Relaxed point defects in WSe4HfCl2 (C2)

Each is one defect in a periodic cell, named by the atoms that it adds and removes. Nearby atoms may have rearranged, and its site needn't be the most stable one. Unless it was free, the lattice is the bulk crystal's, which may come from another functional.

One interstitial Cl atom (Cl25Hf12Se48W12, charge -3), relaxed in r2SCAN+rVV10:
97
Lattice="-9.8027 -5.8771 0.0111 -9.8027 5.8771 0.0111 2.5949 0 -19.7535" pbc="T T T"
W -12.077 -2.846 -19.63
W -5.519 -2.842 -19.639
W -8.796 -2.651 -19.398
Cl -8.783 -4.885 -18.579
Se -15.412 -1.001 -18.164
Se -2.181 -0.986 -18.165
Se -10.499 1.936 -18.187
Se -7.093 1.931 -18.193
Se -12.172 -0.84 -18.108
Se -5.442 -0.833 -18.121
Se -13.703 1.959 -18.078
Se -3.896 1.965 -18.097
Se -8.797 4.355 -18.119
Se -8.791 -0.644 -17.995
Se -10.585 -3.202 -17.581
Se -6.994 -3.19 -17.587
Se -17.026 0.004 -15.086
Se -10.604 -0.015 -15.063
Se -4.016 -0.004 -14.974
Cl -8.515 2.494 -14.481
Cl -11.808 -3.33 -14.364
Cl -5.215 -3.303 -14.382
Cl -8.522 -2.497 -14.444
Cl -11.785 3.317 -14.413
Cl -5.227 3.287 -14.402
Se 0.497 -0.001 -13.846
Se -12.525 -0.001 -13.73
Se -5.961 -0.007 -13.661
Hf -7.314 -4.176 -13.003
Hf -7.314 4.171 -13.015
Hf -10.568 -1.706 -12.929
Hf -10.563 1.702 -12.948
Hf -3.991 -1.669 -12.812
Hf -3.996 1.662 -12.805
Se -15.169 -0.007 -12.167
Se -8.586 0.001 -12.178
Se -1.983 -0.007 -12.211
Cl -9.357 -3.359 -11.502
Cl -6.095 -2.59 -11.458
Cl -6.101 2.582 -11.465
Cl -9.355 3.353 -11.52
Cl -12.609 -2.488 -11.417
Cl -12.599 2.482 -11.436
Se -17.118 -0.007 -10.865
Se -10.505 0.005 -10.807
Se -4.125 -0.006 -10.603
Se -6.403 -0.006 -9.156
Se -13.007 -0.004 -8.888
Se -0.018 -0.002 -8.941
Cl -7.724 -3.399 -8.311
Cl -4.43 -2.591 -8.303
Cl -4.432 2.579 -8.313
Cl -7.725 3.397 -8.312
Cl -10.969 -2.534 -8.246
Cl -10.968 2.528 -8.239
Se -14.962 -0.009 -7.59
Se -1.935 -0.001 -7.576
Se -8.551 -0.003 -7.541
Hf -6.534 1.662 -6.953
Hf -6.534 -1.668 -6.946
Hf -9.763 -4.17 -6.8
Hf -13.011 -1.715 -6.76
Hf -13.013 1.692 -6.755
Hf -9.762 4.174 -6.796
Se -4.563 -0.003 -6.113
Se -17.608 0.002 -5.991
Se -11.013 -0.007 -5.932
Cl -5.297 -3.299 -5.369
Cl -5.3 3.286 -5.374
Cl -11.814 -3.379 -5.283
Cl -8.538 -2.553 -5.339
Cl -8.533 2.554 -5.344
Cl -11.818 3.367 -5.291
Se -6.493 -0.001 -4.784
Se -13.116 -0.023 -4.687
Se 0.073 0.009 -4.683
Se -11.402 4.587 -1.909
Se -4.868 -1.042 -1.766
Se -9.663 1.844 -1.789
Se -13.142 1.856 -1.759
Se -8.109 4.832 -1.77
Se -6.634 -3.908 -1.675
Se -6.351 1.97 -1.674
Se -11.4 -1.052 -1.607
Se -14.712 -1.006 -1.628
Se -8.084 -1.006 -1.643
Se -3.127 1.926 -1.355
Se -9.858 -3.949 -1.349
W -11.391 2.735 -0.166
W -4.923 -2.949 -0.074
W -3.054 -0.391 -0.141
W -8.069 2.919 -0.085
W -9.928 5.481 -0.143
W -16.392 0.043 -0.031
W -13.064 0.025 -0.023
W -9.729 0.029 -0.04
W -6.4 0.046 -0.042

Hf in place of one W atom (Cl24Hf13Se48W11, charge -4), relaxed in r2SCAN+rVV10:
96
Lattice="-9.8027 -5.8771 0.0111 -9.8027 5.8771 0.0111 2.5949 0 -19.7535" pbc="T T T"
Se -10.501 -3.886 -18.078
Se -7.27 -3.906 -18.067
Se -15.375 -0.926 -18.09
Se -12.103 -0.948 -18.094
Se -8.827 -0.943 -18.107
Se -2.317 -0.948 -18.121
Se -5.581 -0.838 -18.068
Se -10.454 1.992 -18.084
Se -7.21 2.029 -18.082
Se -3.94 2.03 -18.097
Se -8.866 4.929 -18.096
Se -13.682 1.962 -18.047
Se -17.057 -0.05 -15.119
Se -3.868 -0.041 -15.1
Se -10.521 -0.043 -15.01
Cl -5.185 -3.408 -14.511
Cl -8.46 -2.592 -14.453
Cl -5.178 3.327 -14.514
Cl -11.699 -3.337 -14.405
Cl -8.466 2.511 -14.448
Cl -11.697 3.256 -14.412
Se -5.986 -0.037 -13.883
Se 0.617 -0.038 -13.82
Se -12.44 -0.039 -13.67
Hf -7.233 -4.215 -13.012
Hf -3.984 -1.737 -13.043
Hf -3.982 1.658 -13.038
Hf -7.235 4.135 -13.009
Hf -10.467 -1.697 -12.834
Hf -10.469 1.618 -12.834
Se -15.064 -0.041 -12.213
Se -8.454 -0.04 -12.241
Se -2.029 -0.041 -12.17
Cl -6.032 -2.57 -11.555
Cl -6.029 2.493 -11.552
Cl -9.273 -3.442 -11.484
Cl -12.574 -2.626 -11.472
Cl -12.576 2.548 -11.476
Cl -9.273 3.362 -11.481
Se -16.983 -0.039 -10.854
Se -4 -0.041 -10.907
Se -10.628 -0.039 -10.601
Se -12.921 -0.039 -9.123
Se -6.563 -0.041 -8.861
Se 0.059 -0.038 -8.833
Cl -4.469 -2.516 -8.25
Cl -7.707 -3.384 -8.173
Cl -10.969 -2.626 -8.246
Cl -4.469 2.438 -8.247
Cl -10.969 2.548 -8.245
Cl -7.706 3.307 -8.175
Se -1.909 -0.039 -7.557
Se -15.067 -0.04 -7.491
Se -8.472 -0.041 -7.503
Hf -13.068 -1.699 -6.884
Hf -13.069 1.622 -6.886
Hf -9.758 -4.215 -6.689
Hf -6.5 -1.743 -6.713
Hf -6.501 1.661 -6.716
Hf -9.757 4.138 -6.691
Se -11.104 -0.037 -6.048
Se -4.546 -0.038 -5.929
Se -17.569 -0.039 -5.837
Cl -5.268 -3.37 -5.286
Cl -11.836 -3.332 -5.308
Cl -11.837 3.254 -5.303
Cl -5.276 3.288 -5.277
Cl -8.556 -2.553 -5.212
Cl -8.552 2.469 -5.22
Se -13.017 -0.042 -4.707
Se -6.479 -0.046 -4.59
Se -0.058 -0.043 -4.634
Se -9.873 -3.909 -1.678
Se -6.481 -3.917 -1.695
Se -1.659 -0.944 -1.654
Se -8.179 -0.834 -1.692
Se -13.054 1.993 -1.652
Se -9.812 2.034 -1.66
Se -6.543 2.036 -1.656
Se -3.298 1.991 -1.671
Se -4.909 -0.954 -1.637
Se -14.699 -0.942 -1.645
Se -11.425 -0.95 -1.63
Se -8.171 4.945 -1.643
W -9.826 -5.845 0.006
W -14.707 -2.885 0.008
W -11.489 -2.905 0.008
Hf -8.165 -2.862 0
W -4.865 -2.91 -0.001
W -16.325 0.035 0.011
W -13.063 0.051 0.008
W -9.813 0.111 0.002
W -6.532 0.102 -0.003
W -3.283 0.056 -0.003
W -11.438 2.99 0.007
W -8.177 3.007 0.005

Hf in place of one Se atom (Cl24Hf13Se47W12, charge +2), relaxed in r2SCAN+rVV10:
96
Lattice="-9.8027 -5.8771 0.0111 -9.8027 5.8771 0.0111 2.5949 0 -19.7535" pbc="T T T"
Se -10.474 -3.851 -18.1
Se -7.203 -3.85 -18.103
Se -15.365 -0.91 -18.103
Se -12.113 -0.918 -18.113
Se -8.838 -0.907 -18.101
Se -5.576 -0.915 -18.109
Se -2.295 -0.905 -18.117
Se -13.733 2.031 -18.089
Se -10.466 2.037 -18.109
Se -7.201 2.033 -18.101
Se -3.932 2.033 -18.114
Se -8.84 4.965 -18.115
Se -16.973 -0.042 -15.061
Se -10.649 -0.038 -15.115
Se -3.982 -0.045 -15.147
Cl -8.535 -2.527 -14.602
Cl -8.541 2.449 -14.598
Cl -11.768 -3.388 -14.499
Cl -11.765 3.309 -14.502
Cl -5.204 -3.476 -14.439
Cl -5.202 3.394 -14.445
Se -12.564 -0.038 -13.779
Se -5.924 -0.038 -13.846
Se 0.645 -0.036 -13.838
Hf -7.322 -4.054 -13.138
Hf -7.321 3.977 -13.141
Hf -10.603 -1.736 -13.016
Hf -3.978 -1.735 -13.018
Hf -10.604 1.662 -13.012
Hf -3.978 1.657 -13.017
Se -8.623 -0.038 -12.224
Se -2.015 -0.039 -12.243
Cl -9.291 -3.412 -11.584
Cl -6.079 -2.532 -11.576
Cl -6.077 2.455 -11.578
Cl -9.291 3.338 -11.584
Cl -12.617 -2.557 -11.517
Cl -12.617 2.48 -11.516
Se -16.195 -0.04 -11.355
Se -10.539 -0.04 -10.885
Se -3.925 -0.039 -10.883
Se 0.018 -0.052 -9.092
Hf -17.117 -0.057 -8.965
Se -6.201 -0.056 -8.826
Se -13.025 -0.056 -8.734
Cl -7.564 -3.476 -8.483
Cl -7.56 3.365 -8.495
Cl -4.329 -2.63 -8.152
Cl -10.92 -2.541 -8.215
Cl -10.922 2.432 -8.214
Cl -4.328 2.519 -8.151
Se -8.264 -0.057 -7.738
Se -14.946 -0.056 -7.372
Se -2.213 -0.055 -7.33
Hf -9.895 -4.283 -6.823
Hf -9.901 4.176 -6.821
Hf -6.295 -1.701 -6.666
Hf -6.294 1.592 -6.67
Hf -12.917 -1.804 -6.609
Hf -12.918 1.692 -6.612
Se -17.565 -0.058 -6.01
Se -10.973 -0.055 -5.838
Se -4.313 -0.054 -5.759
Cl -8.484 -2.663 -5.486
Cl -8.484 2.551 -5.496
Cl -11.698 -3.385 -5.164
Cl -5.191 -3.416 -5.182
Cl -11.704 3.272 -5.161
Cl -5.195 3.303 -5.179
Se -6.667 -0.054 -4.675
Se 0.123 -0.057 -4.688
Se -12.94 -0.06 -4.568
Se -9.802 -3.844 -1.655
Se -6.538 -3.843 -1.666
Se -14.706 -0.905 -1.653
Se -4.901 -0.911 -1.666
Se -1.63 -0.904 -1.675
Se -13.071 2.035 -1.652
Se -9.798 2.024 -1.669
Se -6.536 2.027 -1.666
Se -3.266 2.032 -1.676
Se -8.155 4.961 -1.652
Se -11.426 -0.917 -1.641
Se -8.175 -0.915 -1.65
W -9.797 -5.794 -0.008
W -14.699 -2.862 -0.008
W -11.437 -2.863 0.002
W -8.164 -2.861 -0.002
W -4.903 -2.855 -0.011
W -16.333 0.092 0.001
W -13.068 0.083 -0.002
W -9.8 0.088 0
W -6.533 0.081 -0.009
W -3.264 0.089 -0.021
W -11.424 3.019 -0.011
W -8.167 3.014 -0.008

Hf in place of one Se atom (Cl24Hf13Se47W12, charge -2), loosely relaxed in r2SCAN+rVV10:
96
Lattice="-9.8027 -5.8771 0.0111 -9.8027 5.8771 0.0111 2.5949 0 -19.7535" pbc="T T T"
Se -10.478 -3.921 -18.097
Se -7.209 -3.925 -18.098
Se -15.371 -0.992 -18.112
Se -12.119 -0.988 -18.113
Se -8.842 -0.979 -18.103
Se -5.575 -0.983 -18.103
Se -2.304 -0.982 -18.113
Se -13.741 1.951 -18.092
Se -10.475 1.963 -18.104
Se -7.199 1.961 -18.106
Se -3.941 1.962 -18.117
Se -8.837 4.897 -18.094
Se -10.623 0 -15.061
Se -3.843 -0.005 -15.045
Se -16.492 0.01 -14.93
Cl -8.47 -2.473 -14.541
Cl -8.472 2.476 -14.541
Cl -11.688 -3.307 -14.431
Cl -5.11 -3.297 -14.389
Cl -11.685 3.309 -14.432
Cl -5.107 3.303 -14.401
Se -5.824 0.004 -13.812
Se 0.467 0.003 -13.764
Se -12.496 0.002 -13.67
Hf -7.299 -4.152 -13.122
Hf -7.296 4.16 -13.131
Hf -10.505 -1.691 -12.936
Hf -3.862 -1.656 -12.878
Hf -10.504 1.695 -12.935
Hf -3.862 1.66 -12.881
Se -8.515 0.002 -12.253
Se -1.739 0.002 -12.218
Cl -6.026 -2.543 -11.563
Cl -6.023 2.549 -11.572
Cl -9.246 -3.361 -11.536
Cl -9.242 3.365 -11.54
Cl -12.534 -2.483 -11.444
Cl -12.531 2.487 -11.442
Se -16.258 0 -11.215
Se -10.377 0.001 -10.781
Se -3.995 0.003 -10.8
Se -0.113 -0.015 -9.073
Se -6.36 -0.011 -8.982
Se -12.787 -0.007 -8.895
Hf -17.269 -0.015 -8.736
Cl -7.665 -3.37 -8.462
Cl -7.652 3.342 -8.472
Cl -4.396 -2.556 -8.251
Cl -4.392 2.536 -8.251
Cl -10.955 -2.575 -8.243
Cl -10.956 2.56 -8.233
Se -8.375 -0.011 -7.668
Se -14.953 -0.009 -7.624
Se -2.328 -0.008 -7.421
Hf -9.942 -4.276 -6.758
Hf -12.967 -1.713 -6.802
Hf -6.371 -1.63 -6.752
Hf -6.369 1.613 -6.758
Hf -12.969 1.696 -6.799
Hf -9.952 4.265 -6.744
Se -17.481 -0.012 -6.132
Se -10.997 -0.008 -5.895
Se -4.32 -0.008 -5.885
Cl -8.544 -2.631 -5.457
Cl -8.545 2.612 -5.465
Cl -5.281 -3.411 -5.333
Cl -5.282 3.389 -5.332
Cl -11.823 -3.265 -5.23
Cl -11.83 3.248 -5.217
Se -13.025 -0.013 -4.714
Se -6.755 -0.006 -4.722
Se -0.215 -0.001 -4.689
Se -9.807 -3.916 -1.659
Se -6.544 -3.914 -1.67
Se -14.709 -0.981 -1.661
Se -11.435 -0.987 -1.653
Se -8.177 -0.99 -1.656
Se -4.903 -0.982 -1.671
Se -1.642 -0.986 -1.665
Se -13.075 1.964 -1.655
Se -9.81 1.954 -1.672
Se -6.536 1.954 -1.677
Se -3.267 1.952 -1.674
Se -8.173 4.895 -1.678
W -9.804 -5.869 -0.01
W -14.705 -2.934 -0.01
W -11.439 -2.933 0.001
W -8.172 -2.932 0
W -4.907 -2.927 -0.013
W -16.343 0.012 -0.009
W -13.074 0.012 -0.005
W -9.803 0.012 -0.005
W -6.537 0.009 -0.013
W -3.268 0.009 -0.011
W -11.435 2.95 -0.002
W -8.169 2.946 -0.023

Hf in place of one Se atom (Cl24Hf13Se47W12, charge -4), loosely relaxed in r2SCAN+rVV10:
96
Lattice="-9.8027 -5.8771 0.0111 -9.8027 5.8771 0.0111 2.5949 0 -19.7535" pbc="T T T"
W -8.852 -3.153 -19.724
W -0.661 -0.253 -19.655
W -8.832 2.719 -19.659
W -5.567 2.714 -19.67
W -7.211 5.616 -19.729
W -5.632 -3.222 -19.602
W -13.731 -0.249 -19.643
W -10.46 -0.243 -19.637
W -7.2 -0.221 -19.649
W -3.946 -0.247 -19.617
W -12.134 2.688 -19.612
W -2.256 2.681 -19.641
Se -8.8 -1.254 -18.003
Se -5.616 -1.265 -17.961
Se -12.095 -1.242 -17.983
Se -2.3 -1.234 -17.98
Se -10.46 1.725 -17.994
Se -7.193 1.727 -18.002
Se -3.929 1.736 -18.002
Se -8.815 4.675 -17.982
Se -5.579 4.667 -18.03
Se -13.801 1.671 -17.937
Se -0.559 1.678 -17.948
Hf -7.454 -4.363 -17.677
Se -16.779 0.331 -15.301
Se -10.601 0.143 -15.02
Se -3.848 0.142 -15.038
Cl -8.505 2.701 -14.561
Cl -5.154 -3.082 -14.469
Cl -8.501 -2.346 -14.538
Cl -5.2 3.481 -14.541
Cl -11.741 -3.105 -14.421
Cl -11.711 3.45 -14.403
Se -5.944 0.174 -13.891
Se 0.357 0.189 -13.762
Se -12.523 0.173 -13.686
Hf -7.359 4.404 -13.158
Hf -7.337 -4.007 -13.089
Hf -3.965 1.848 -12.969
Hf -3.932 -1.487 -12.922
Hf -10.518 1.821 -12.865
Hf -10.538 -1.487 -12.85
Se -15.174 0.173 -12.328
Se -8.516 0.169 -12.316
Se -1.831 0.184 -12.175
Cl -6.083 -2.402 -11.581
Cl -6.113 2.767 -11.649
Cl -9.296 -3.172 -11.516
Cl -12.608 -2.372 -11.469
Cl -12.583 2.708 -11.453
Cl -9.289 3.524 -11.549
Se -17.065 0.159 -10.936
Se -4.122 0.2 -10.867
Se -10.588 0.16 -10.635
Se -12.881 0.135 -9.172
Se -6.535 0.135 -9.079
Se 0.096 0.125 -8.948
Cl -4.433 -2.375 -8.381
Cl -4.44 2.636 -8.377
Cl -7.687 -3.231 -8.301
Cl -10.936 -2.454 -8.316
Cl -10.935 2.703 -8.314
Cl -7.686 3.478 -8.301
Se -1.867 0.123 -7.654
Se -15.098 0.124 -7.555
Se -8.434 0.122 -7.586
Hf -13.06 -1.531 -6.974
Hf -13.064 1.781 -6.972
Hf -6.469 -1.569 -6.904
Hf -6.473 1.815 -6.896
Hf -9.716 -4.066 -6.794
Hf -9.713 4.308 -6.799
Se -11.088 0.124 -6.096
Se -4.504 0.124 -6.12
Se -17.487 0.122 -5.964
Cl -11.821 -3.178 -5.4
Cl -5.253 -3.18 -5.399
Cl -11.824 3.42 -5.401
Cl -5.255 3.422 -5.394
Cl -8.523 -2.386 -5.336
Cl -8.518 2.627 -5.333
Se -13.03 0.113 -4.781
Se -6.4 0.107 -4.742
Se -0.036 0.109 -4.732
Se -9.804 -4.158 -1.572
Se -11.417 -1.166 -1.583
Se -9.797 1.718 -1.56
Se -3.28 1.664 -1.587
Se -11.479 4.632 -1.593
Se -8.11 4.633 -1.606
Se -14.679 -1.25 -1.53
Se -8.17 -1.244 -1.52
Se -4.923 -1.249 -1.518
Se -16.356 1.696 -1.517
Se -13.091 1.718 -1.521
Se -6.511 1.701 -1.524

Hf in place of one Se atom (Cl24Hf13Se47W12, charge -1, atomic moments summing to 0.6 μB), loosely relaxed in r2SCAN+rVV10:
96
Lattice="-9.8027 -5.8771 0.0111 -9.8027 5.8771 0.0111 2.5949 0 -19.7535" pbc="T T T"
Se -10.484 -3.921 -18.106
Se -7.215 -3.921 -18.11
Se -15.377 -0.987 -18.116
Se -12.124 -0.988 -18.12
Se -8.849 -0.979 -18.11
Se -5.583 -0.984 -18.113
Se -2.31 -0.981 -18.123
Se -13.746 1.953 -18.101
Se -10.481 1.962 -18.111
Se -7.206 1.96 -18.112
Se -3.946 1.963 -18.126
Se -8.847 4.895 -18.108
Se -10.624 -0.007 -15.053
Se -3.874 -0.013 -15.085
Se -16.758 -0.003 -14.979
Cl -8.469 -2.484 -14.528
Cl -8.473 2.474 -14.527
Cl -5.127 -3.406 -14.373
Cl -11.696 -3.317 -14.438
Cl -11.692 3.305 -14.44
Cl -5.126 3.394 -14.382
Se -5.843 -0.003 -13.827
Se 0.584 -0.004 -13.768
Se -12.487 -0.005 -13.652
Hf -7.275 -4.108 -13.071
Hf -7.273 4.1 -13.076
Hf -10.508 -1.697 -12.927
Hf -3.883 -1.68 -12.927
Hf -10.507 1.688 -12.926
Hf -3.882 1.67 -12.929
Se -8.523 -0.005 -12.238
Se -1.845 -0.005 -12.23
Cl -6.013 2.502 -11.551
Cl -9.231 -3.378 -11.521
Cl -6.014 -2.509 -11.546
Cl -9.229 3.369 -11.523
Cl -12.531 -2.521 -11.449
Cl -12.529 2.512 -11.449
Se -16.245 -0.005 -11.235
Se -10.39 -0.004 -10.765
Se -3.946 -0.003 -10.829
Se -0.103 -0.005 -9.079
Se -12.785 -0.002 -8.898
Se -6.33 -0.005 -8.922
Hf -17.263 -0.009 -8.703
Cl -7.623 -3.361 -8.473
Cl -7.618 3.35 -8.48
Cl -10.945 -2.568 -8.243
Cl -4.383 -2.557 -8.247
Cl -4.38 2.549 -8.248
Cl -10.946 2.564 -8.236
Se -8.34 -0.005 -7.682
Se -14.943 -0.003 -7.63
Se -2.33 -0.003 -7.427
Hf -12.952 -1.705 -6.796
Hf -12.953 1.7 -6.794
Hf -9.943 -4.267 -6.747
Hf -6.346 -1.642 -6.726
Hf -6.345 1.637 -6.73
Hf -9.952 4.267 -6.737
Se -17.464 -0.005 -6.116
Se -10.987 -0.002 -5.896
Se -4.299 -0.002 -5.863
Cl -8.531 -2.625 -5.462
Cl -8.533 2.619 -5.469
Cl -5.258 -3.411 -5.314
Cl -5.26 3.402 -5.315
Cl -11.808 -3.255 -5.222
Cl -11.815 3.25 -5.211
Se -12.999 -0.007 -4.704
Se -6.747 0 -4.721
Se -0.211 0.003 -4.692
Se -9.813 -3.915 -1.663
Se -6.549 -3.914 -1.676
Se -14.715 -0.981 -1.665
Se -11.44 -0.987 -1.658
Se -8.185 -0.988 -1.662
Se -4.909 -0.982 -1.676
Se -1.648 -0.985 -1.671
Se -13.081 1.964 -1.66
Se -9.815 1.954 -1.676
Se -6.544 1.955 -1.68
Se -3.275 1.953 -1.681
Se -8.178 4.895 -1.678
W -9.81 -5.868 -0.015
W -11.447 -2.932 -0.006
W -8.177 -2.932 -0.009
W -4.912 -2.928 -0.019
W -16.348 0.013 -0.014
W -13.08 0.012 -0.011
W -9.81 0.013 -0.01
W -6.544 0.009 -0.019
W -3.275 0.01 -0.02
W -11.441 2.948 -0.009
W -8.176 2.947 -0.026
W -4.908 2.944 -0.027

Hf in place of one Cl atom (Cl23Hf13Se48W12, charge +1), loosely relaxed in r2SCAN+rVV10:
96
Lattice="-9.8027 -5.8771 0.0111 -9.8027 5.8771 0.0111 2.5949 0 -19.7535" pbc="T T T"
W -7.183 -5.791 -19.724
W -12.081 -2.857 -19.72
W -8.818 -2.856 -19.723
W -5.543 -2.857 -19.733
W -2.281 -2.857 -19.734
W -13.718 0.091 -19.714
W -10.449 0.084 -19.725
W -7.18 0.094 -19.727
W -3.915 0.087 -19.729
W -0.648 0.094 -19.729
W -8.814 3.018 -19.729
W -5.551 3.024 -19.724
Se -10.445 -3.842 -18.06
Se -7.177 -3.839 -18.076
Se -15.349 -0.903 -18.057
Se -12.085 -0.91 -18.07
Se -8.808 -0.905 -18.076
Se -5.552 -0.911 -18.081
Se -2.278 -0.906 -18.08
Se -13.71 2.035 -18.063
Se -10.445 2.033 -18.076
Se -7.18 2.034 -18.066
Se -3.912 2.037 -18.077
Se -8.821 4.963 -18.077
Se -10.405 0.021 -15.11
Se -3.934 0.027 -15.105
Se -17.138 0.074 -15.043
Cl -5.1 -3.458 -14.672
Cl -11.682 3.286 -14.69
Cl -11.715 -3.321 -14.463
Cl -8.471 2.664 -14.481
Cl -5.183 3.391 -14.486
Cl -8.45 -2.499 -14.406
Se -12.417 -0.003 -13.922
Se -6.151 0.058 -13.923
Se 0.643 0.184 -13.564
Hf -3.981 -1.804 -13.23
Hf -10.553 1.826 -13.06
Hf -6.96 -4.097 -12.989
Hf -10.512 -1.635 -13.02
Hf -4.011 1.693 -13.018
Hf -7.227 4.243 -12.966
Se -2.116 -0.065 -12.334
Se -14.936 0.021 -12.205
Se -8.585 0.241 -12.192
Hf -6.468 -1.07 -11.603
Cl -12.59 2.549 -11.637
Cl -12.421 -2.646 -11.519
Cl -5.981 2.592 -11.501
Cl -9.321 3.414 -11.52
Cl -8.373 -2.813 -11.244
Se -10.655 0.001 -10.894
Se -4.128 -0.166 -10.81
Se -16.822 0.049 -10.819
Se -6.606 -0.276 -9.035
Se -13.094 -0.179 -8.895
Se -0.038 -0.16 -8.871
Cl -4.514 2.345 -8.251
Cl -11.011 -2.72 -8.208
Cl -4.517 -2.74 -8.246
Cl -11.032 2.358 -8.224
Cl -7.768 3.176 -8.248
Cl -7.741 -3.596 -8.14
Se -1.97 -0.176 -7.558
Se -15.012 -0.194 -7.526
Se -8.504 -0.196 -7.53
Hf -6.563 1.564 -6.772
Hf -9.829 -4.354 -6.694
Hf -13.067 -1.902 -6.749
Hf -6.563 -1.93 -6.729
Hf -13.067 1.525 -6.746
Hf -9.827 3.984 -6.736
Se -4.647 -0.178 -6.061
Se -17.686 -0.196 -5.887
Se -11.127 -0.188 -5.947
Cl -5.322 -3.526 -5.255
Cl -8.595 2.326 -5.281
Cl -11.876 3.168 -5.252
Cl -5.347 3.152 -5.273
Cl -11.884 -3.541 -5.239
Cl -8.602 -2.703 -5.223
Se -13.073 -0.195 -4.633
Se -6.505 -0.166 -4.643
Se -0.025 -0.207 -4.61
Se -9.781 -3.844 -1.627
Se -6.511 -3.846 -1.637
Se -14.688 -0.908 -1.615
Se -11.404 -0.911 -1.62
Se -8.148 -0.905 -1.627
Se -4.87 -0.908 -1.623
Se -1.618 -0.905 -1.629
Se -13.048 2.031 -1.628
Se -9.777 2.035 -1.633
Se -6.513 2.035 -1.629
Se -3.246 2.034 -1.637
Se -8.139 4.969 -1.619

Hf in place of one Cl atom (Cl23Hf13Se48W12, charge +3), relaxed in r2SCAN+rVV10:
96
Lattice="-9.8027 -5.8771 0.0111 -9.8027 5.8771 0.0111 2.5949 0 -19.7535" pbc="T T T"
Se -10.49 -3.878 -18.096
Se -7.215 -3.871 -18.122
Se -5.6 -0.953 -18.144
Se -15.385 -0.932 -18.102
Se -12.135 -0.947 -18.132
Se -8.85 -0.934 -18.112
Se -2.319 -0.937 -18.112
Se -13.756 2 -18.097
Se -10.481 2.008 -18.118
Se -7.219 2 -18.107
Se -3.948 2.004 -18.126
Se -8.861 4.924 -18.138
Se -10.738 -0.067 -15.289
Se -17.332 -0.041 -15.278
Se -4.3 0.03 -15.287
Cl -8.842 -2.529 -14.652
Cl -8.643 2.379 -14.657
Cl -2.322 2.508 -14.73
Cl -5.478 3.408 -14.666
Cl -5.566 -3.334 -14.622
Cl -12.143 3.289 -14.412
Se 0.263 -0.112 -14.09
Se -12.688 0.035 -13.975
Se -6.245 0.097 -13.997
Hf -10.607 1.646 -13.305
Hf -7.694 -4.238 -13.2
Hf -10.865 -1.794 -13.214
Hf -4.46 -1.653 -13.18
Hf -4.3 1.789 -13.213
Hf -7.552 4.157 -13.17
Se -2.424 -0.062 -12.399
Se -15.444 0.054 -12.356
Cl -9.808 -3.551 -11.763
Se -6.923 -2.07 -11.846
Cl -12.887 -2.466 -11.696
Cl -6.354 2.518 -11.7
Cl -9.642 3.343 -11.74
Se -9.952 -0.05 -11.556
Cl -13.38 2.674 -11.24
Se -17.373 -0.021 -11.03
Se -4.169 0.182 -10.805
Hf -5.377 -2.058 -9.972
Se -6.354 0.152 -8.857
Se -12.746 -0.032 -8.755
Se 0.202 0.052 -8.754
Cl -7.044 -3.229 -8.424
Cl -10.722 -2.552 -8.079
Cl -10.69 2.44 -8.092
Cl -4.244 2.53 -8.059
Cl -7.496 3.342 -8.107
Cl -3.977 -2.349 -7.93
Se -1.756 -0.051 -7.47
Se -8.209 -0.053 -7.374
Se -14.691 0.029 -7.445
Hf -12.791 -1.741 -6.61
Hf -12.672 1.598 -6.561
Hf -9.56 4.143 -6.642
Hf -9.719 -4.227 -6.539
Hf -6.224 -1.666 -6.519
Hf -6.309 1.799 -6.539
Se -17.459 0.035 -5.855
Se -10.8 -0.09 -5.733
Se -4.388 0.076 -5.734
Cl -8.299 -2.579 -5.256
Cl -5.042 -3.375 -5.157
Cl -11.662 -3.411 -5.083
Cl -8.337 2.548 -5.118
Cl -11.592 3.332 -5.133
Cl -5.104 3.405 -5.103
Se -12.805 -0.062 -4.489
Se 0.236 -0.054 -4.513
Se -6.344 0.019 -4.447
Se -9.825 -3.87 -1.661
Se -6.547 -3.878 -1.681
Se -14.722 -0.933 -1.662
Se -8.185 -0.936 -1.673
Se -1.651 -0.933 -1.679
Se -13.089 2.005 -1.658
Se -9.813 2.002 -1.679
Se -6.554 2.008 -1.658
Se -3.285 1.997 -1.68
Se -11.442 -0.951 -1.64
Se -4.903 -0.95 -1.647
Se -8.17 4.929 -1.647
W -9.816 -5.821 -0.015
W -14.712 -2.889 -0.012
W -11.462 -2.895 -0.002
W -8.173 -2.893 -0.026
W -4.922 -2.89 -0.011
W -16.352 0.064 -0.006
W -13.081 0.056 -0.01
W -9.817 0.066 -0.018
W -6.549 0.05 -0.017
W -3.28 0.062 -0.016
W -11.441 2.983 -0.023
W -8.186 2.988 -0.007
